Relaxed structures: Pmn21 Cu2MgSiSe4(110) on Fm-3m CaO(100)

1 cell of Cu2MgSiSe4(110) on 6 of CaO(100), with [001] along [011]; the film is strained by +4.4% and −2.3% in the plane and −0.6% along its normal. The learned potential PET-MAD placed the film on the substrate, for up to three pairs of terminations. DFT then relaxed up to 6 Å on each side of the interface, with the rest of the substrate held and the rest of the film rigid, and the same atoms of each slab alone.

The interface (48 Ca, 20 Cu, 10 Mg, 48 O, 40 Se and 10 Si atoms), relaxed in r2SCAN+rVV10:
176
Lattice="6.7783 0 0 0 10.1675 0 0 0 57.6" pbc="T T F"
Ca 1.696 1.692 6.903
Ca 5.085 1.692 6.903
O -0.001 3.386 6.934
O 3.389 3.386 6.934
Ca 1.696 5.081 6.903
Ca 5.085 5.081 6.903
O -0.001 6.775 6.934
O 3.389 6.775 6.934
Ca 1.696 8.47 6.903
Ca 5.085 8.47 6.903
O -0.001 10.165 6.934
O 3.389 10.165 6.934
O 1.694 1.694 9.279
O 5.083 1.694 9.279
Ca 0.001 3.388 9.269
Ca 3.39 3.388 9.269
O 1.694 5.084 9.279
O 5.083 5.084 9.279
Ca 0.001 6.777 9.269
Ca 3.39 6.777 9.269
O 1.694 8.473 9.279
O 5.083 8.473 9.279
Ca 0.001 10.166 9.269
Ca 3.39 10.166 9.269
O 0 0 11.661
O 3.389 0 11.661
Ca 1.695 1.695 11.661
Ca 5.084 1.695 11.661
O 0 3.389 11.661
O 3.389 3.389 11.661
Ca 1.695 5.084 11.661
Ca 5.084 5.084 11.661
O 0 6.778 11.661
O 3.389 6.778 11.661
Ca 1.695 8.473 11.661
Ca 5.084 8.473 11.661
Ca 0 0 14.057
Ca 3.389 0 14.057
O 1.695 1.695 14.057
O 5.084 1.695 14.057
Ca 0 3.389 14.057
Ca 3.389 3.389 14.057
O 1.695 5.084 14.057
O 5.084 5.084 14.057
Ca 0 6.778 14.057
Ca 3.389 6.778 14.057
O 1.695 8.473 14.057
O 5.084 8.473 14.057
O 0 0 16.454
O 3.389 0 16.454
Ca 1.695 1.695 16.454
Ca 5.084 1.695 16.454
O 0 3.389 16.454
O 3.389 3.389 16.454
Ca 1.695 5.084 16.454
Ca 5.084 5.084 16.454
O 0 6.778 16.454
O 3.389 6.778 16.454
Ca 1.695 8.473 16.454
Ca 5.084 8.473 16.454
Ca 0 0 18.85
Ca 3.389 0 18.85
O 1.695 1.695 18.85
O 5.084 1.695 18.85
Ca 0 3.389 18.85
Ca 3.389 3.389 18.85
O 1.695 5.084 18.85
O 5.084 5.084 18.85
Ca 0 6.778 18.85
Ca 3.389 6.778 18.85
O 1.695 8.473 18.85
O 5.084 8.473 18.85
Ca 1.705 1.689 21.22
Ca 5.09 1.696 21.216
O 3.366 3.378 21.243
Ca 1.693 5.096 21.238
Ca 5.089 5.098 21.237
O 3.4 6.774 21.243
O 6.773 6.78 21.238
Ca 1.701 8.457 21.248
Ca 5.089 8.453 21.227
O 0.032 0.014 21.251
O 3.372 0.01 21.254
O 0.031 3.37 21.26
O 5.069 1.742 23.435
O 1.676 5.086 23.516
O 5.089 8.458 23.519
Ca 3.436 3.437 23.601
Ca 6.739 3.442 23.618
O 5.096 5.084 23.558
O 1.709 8.476 23.558
Ca 3.472 10.109 23.614
Ca 6.748 10.092 23.609
Ca 0.005 6.782 23.671
Ca 3.386 6.768 23.652
O 1.76 1.64 24.006
Mg 1.774 1.579 25.961
Se 5.989 1.176 26.226
Se 2.807 3.853 26.607
Cu 5.009 3.159 26.997
Se 6.069 7.867 27.313
Se 2.93 9.999 27.609
Si 5.291 9.921 27.838
Cu 1.525 8.138 27.964
Se 6.363 4.426 28.461
Si 1.903 4.32 28.649
Se 2.767 6.417 29.037
Cu 5.2 6.48 29.066
Cu 1.771 0.492 29.664
Se 6.104 0.471 29.865
Se 2.565 2.804 30.224
Mg 5.211 2.897 30.228
Mg 1.802 7.109 31.322
Se 5.982 7.09 31.254
Cu 5.164 9.298 31.628
Se 2.74 9.482 31.632
Cu 1.779 3.603 32.385
Se 6.13 3.613 32.558
Si 5.264 5.704 32.919
Se 2.944 5.625 33.034
Se 6.338 0.06 33.546
Si 1.878 10.144 33.66
Se 2.744 2.069 34.017
Cu 5.168 2.079 34.197
Se 6.131 6.365 34.946
Cu 1.775 6.556 34.951
Se 2.602 8.768 35.338
Mg 5.238 8.766 35.338
Mg 1.844 2.791 36.344
Se 5.991 2.795 36.354
Cu 5.164 5.008 36.738
Se 2.74 5.192 36.742
Cu 1.779 9.48 37.495
Se 6.13 9.491 37.668
Si 5.264 1.414 38.029
Se 2.944 1.336 38.144
Se 6.338 5.938 38.656
Si 1.878 5.854 38.77
Se 2.744 7.946 39.127
Cu 5.168 7.957 39.307
Se 6.131 2.075 40.056
Cu 1.775 2.266 40.061
Se 2.602 4.478 40.448
Mg 5.238 4.476 40.448
Mg 1.844 8.669 41.454
Se 5.991 8.672 41.464
Cu 5.164 0.718 41.848
Se 2.74 0.902 41.852
Cu 1.779 5.191 42.605
Se 6.13 5.201 42.778
Si 5.264 7.292 43.139
Se 2.944 7.213 43.254
Se 6.338 1.648 43.766
Si 1.878 1.565 43.88
Se 2.744 3.657 44.237
Cu 5.168 3.667 44.417
Se 6.131 7.953 45.166
Cu 1.775 8.144 45.172
Se 2.602 0.189 45.558
Mg 5.238 0.186 45.558
Mg 1.835 4.412 46.567
Se 5.971 4.474 46.55
Se 2.721 6.821 47.025
Cu 5.176 6.718 47.103
Cu 1.874 0.806 47.738
Se 6.198 0.949 47.799
Si 5.309 3.009 48.199
Se 2.977 2.912 48.345
Cu 4.828 9.517 48.849
Si 1.873 7.559 49.074
Se 6.31 7.666 49.055
Se 2.629 9.625 49.545
Cu 1.606 4.264 49.74
Mg 4.806 5.758 49.772
Se 6.152 3.643 50.21
Se 2.512 6.178 50.771

The strained slab of Pmn21 Cu2MgSiSe4(110) alone (20 Cu, 10 Mg, 40 Se and 10 Si atoms), relaxed in r2SCAN+rVV10:
80
Lattice="6.7783 0 0 0 10.1675 0 0 0 38.4" pbc="T T F"
Se 5.922 1.08 6.824
Se 2.774 3.64 7.394
Mg 1.432 1.531 7.831
Cu 5.015 3.012 7.835
Se 6.037 7.818 8.095
Se 2.932 9.787 8.537
Si 5.281 9.89 8.545
Cu 1.46 7.947 8.79
Se 6.372 4.355 9.246
Si 1.929 4.269 9.409
Se 2.808 6.329 9.841
Cu 5.248 6.442 9.864
Cu 1.777 0.499 10.495
Se 6.117 0.46 10.591
Se 2.574 2.777 11.038
Mg 5.219 2.872 11.027
Se 6 7.07 12.047
Mg 1.822 7.078 12.097
Cu 5.18 9.281 12.423
Se 2.756 9.464 12.427
Cu 1.796 3.586 13.181
Se 6.146 3.596 13.354
Si 5.28 5.687 13.715
Se 2.961 5.608 13.83
Se 6.354 0.043 14.342
Si 1.894 10.127 14.456
Se 2.76 2.052 14.812
Cu 5.185 2.062 14.992
Se 6.147 6.348 15.741
Cu 1.791 6.539 15.747
Mg 5.254 8.749 16.133
Se 2.618 8.751 16.133
Mg 1.86 2.774 17.14
Se 6.007 2.778 17.15
Cu 5.18 4.991 17.533
Se 2.756 5.175 17.538
Cu 1.796 9.463 18.291
Se 6.146 9.474 18.464
Si 5.28 1.397 18.825
Se 2.961 1.319 18.94
Se 6.354 5.921 19.452
Si 1.894 5.837 19.566
Se 2.76 7.929 19.922
Cu 5.185 7.94 20.103
Se 6.147 2.058 20.851
Cu 1.791 2.249 20.857
Se 2.618 4.461 21.244
Mg 5.254 4.459 21.243
Mg 1.86 8.652 22.25
Se 6.007 8.655 22.26
Cu 5.18 0.701 22.644
Se 2.756 0.885 22.648
Cu 1.796 5.174 23.401
Se 6.146 5.184 23.574
Si 5.28 7.275 23.935
Se 2.961 7.196 24.05
Se 6.354 1.631 24.562
Si 1.894 1.548 24.676
Se 2.76 3.64 25.032
Cu 5.185 3.65 25.213
Se 6.147 7.936 25.962
Cu 1.791 8.127 25.967
Se 2.618 0.172 26.354
Mg 5.254 0.169 26.354
Se 5.987 4.457 27.346
Mg 1.851 4.395 27.363
Se 2.737 6.804 27.82
Cu 5.192 6.701 27.899
Cu 1.891 0.789 28.534
Se 6.215 0.932 28.595
Si 5.325 2.992 28.994
Se 2.993 2.895 29.14
Cu 4.845 9.5 29.645
Si 1.889 7.542 29.87
Se 6.326 7.649 29.85
Se 2.645 9.608 30.34
Cu 1.622 4.247 30.535
Mg 4.822 5.741 30.568
Se 6.168 3.626 31.006
Se 2.528 6.162 31.566
